Relaxed structures: P4/nmm PrOCl(001) on I-42m Cu2ZnGeSe4(001)

2 cells of PrOCl(001) on 1 of Cu2ZnGeSe4(001), with [1-10] along [100]; the film is strained by −3.3% and −3.3% in the plane and +4.0% along its normal. The learned potential PET-MAD placed the film on the substrate, for up to three pairs of terminations. DFT then relaxed up to 6 Å on each side of the interface, with the rest of the substrate held and the rest of the film rigid, and the same atoms of each slab alone.

The interface (12 Cl, 8 Cu, 4 Ge, 12 O, 12 Pr, 16 Se and 4 Zn atoms), relaxed in r2SCAN+rVV10:
68
Lattice="5.5615 0 0 0 5.5615 0 0 0 56" pbc="T T F"
Cu 2.776 0.016 7.046
Se 4.402 1.509 7.235
Se 1.171 4.062 7.235
Zn 2.779 2.779 8.647
Ge 5.56 5.56 8.707
Se 1.375 1.36 10.144
Se 4.185 4.201 10.145
Cu 2.781 0 11.486
Cu 0 2.781 11.486
Se 4.144 1.417 12.831
Se 1.417 4.144 12.831
Zn 0 0 14.27
Ge 2.781 2.781 14.27
Se 1.417 1.417 15.71
Se 4.144 4.144 15.71
Cu 2.781 0 17.054
Cu 0 2.781 17.054
Se 4.198 1.363 18.399
Se 1.363 4.198 18.399
Ge 0 0 19.838
Zn 2.781 2.781 19.838
Se 1.363 1.363 21.278
Se 4.198 4.198 21.278
Cu 2.781 0 22.635
Cu 0.001 2.781 22.608
Se 4.154 1.43 23.958
Se 1.408 4.133 23.959
Zn 0 0.001 25.416
Ge 2.782 2.781 25.408
Se 1.58 1.268 26.841
Se 3.98 4.297 26.841
Cu 0.006 2.791 27.419
Cl 4.219 1.392 29.281
Cl 1.341 4.17 29.28
Pr 1.388 1.393 30.667
Pr 4.171 4.171 30.667
O 2.78 0.001 31.922
O 5.561 0.001 31.934
O 2.78 2.782 31.926
O 5.561 2.782 31.934
Pr 4.169 1.39 33.189
Pr 1.39 4.172 33.189
Cl 1.39 1.391 34.562
Cl 4.17 4.172 34.562
Cl 4.171 1.393 36.364
Cl 1.39 4.174 36.364
Pr 1.388 1.393 37.736
Pr 4.168 4.174 37.736
O 2.778 0.002 38.999
O 5.558 0.002 38.999
O 2.778 2.783 38.999
O 5.559 2.783 38.999
Pr 4.169 1.394 40.261
Pr 1.388 4.175 40.261
Cl 1.39 1.391 41.635
Cl 4.17 4.172 41.635
Cl 4.171 1.393 43.437
Cl 1.39 4.174 43.437
Pr 1.39 1.394 44.849
Pr 4.171 4.175 44.849
O 0.002 0.004 46.129
O 2.784 0.003 46.132
O 0.003 2.784 46.132
O 2.783 2.785 46.129
Pr 4.173 1.396 47.417
Pr 1.392 4.177 47.417
Cl 1.393 1.393 48.889
Cl 4.174 4.173 48.889

The strained slab of P4/nmm PrOCl(001) alone (12 Cl, 12 O and 12 Pr atoms), relaxed in r2SCAN+rVV10:
36
Lattice="5.5615 0 0 0 5.5615 0 0 0 33.6" pbc="T T F"
Cl 4.17 1.391 7.015
Cl 1.389 4.171 7.015
Pr 1.389 1.391 8.467
Pr 4.17 4.172 8.467
O 2.779 0.001 9.728
O 5.56 0.001 9.728
O 2.779 2.781 9.728
O 5.56 2.781 9.728
Pr 4.169 1.391 10.989
Pr 1.389 4.172 10.989
Cl 1.389 1.391 12.365
Cl 4.169 4.171 12.365
Cl 4.17 1.393 14.168
Cl 1.389 4.173 14.168
Pr 1.387 1.393 15.539
Pr 4.167 4.173 15.539
O 2.777 0.002 16.802
O 5.557 0.002 16.802
O 2.777 2.783 16.802
O 5.558 2.783 16.802
Pr 4.168 1.393 18.064
Pr 1.387 4.174 18.064
Cl 1.389 1.391 19.438
Cl 4.169 4.171 19.438
Cl 4.17 1.393 21.24
Cl 1.389 4.173 21.24
Pr 1.389 1.394 22.652
Pr 4.17 4.175 22.652
O 0.001 0.004 23.933
O 2.783 0.003 23.935
O 0.002 2.784 23.935
O 2.782 2.785 23.933
Pr 4.172 1.396 25.22
Pr 1.391 4.177 25.22
Cl 1.392 1.392 26.693
Cl 4.173 4.173 26.693
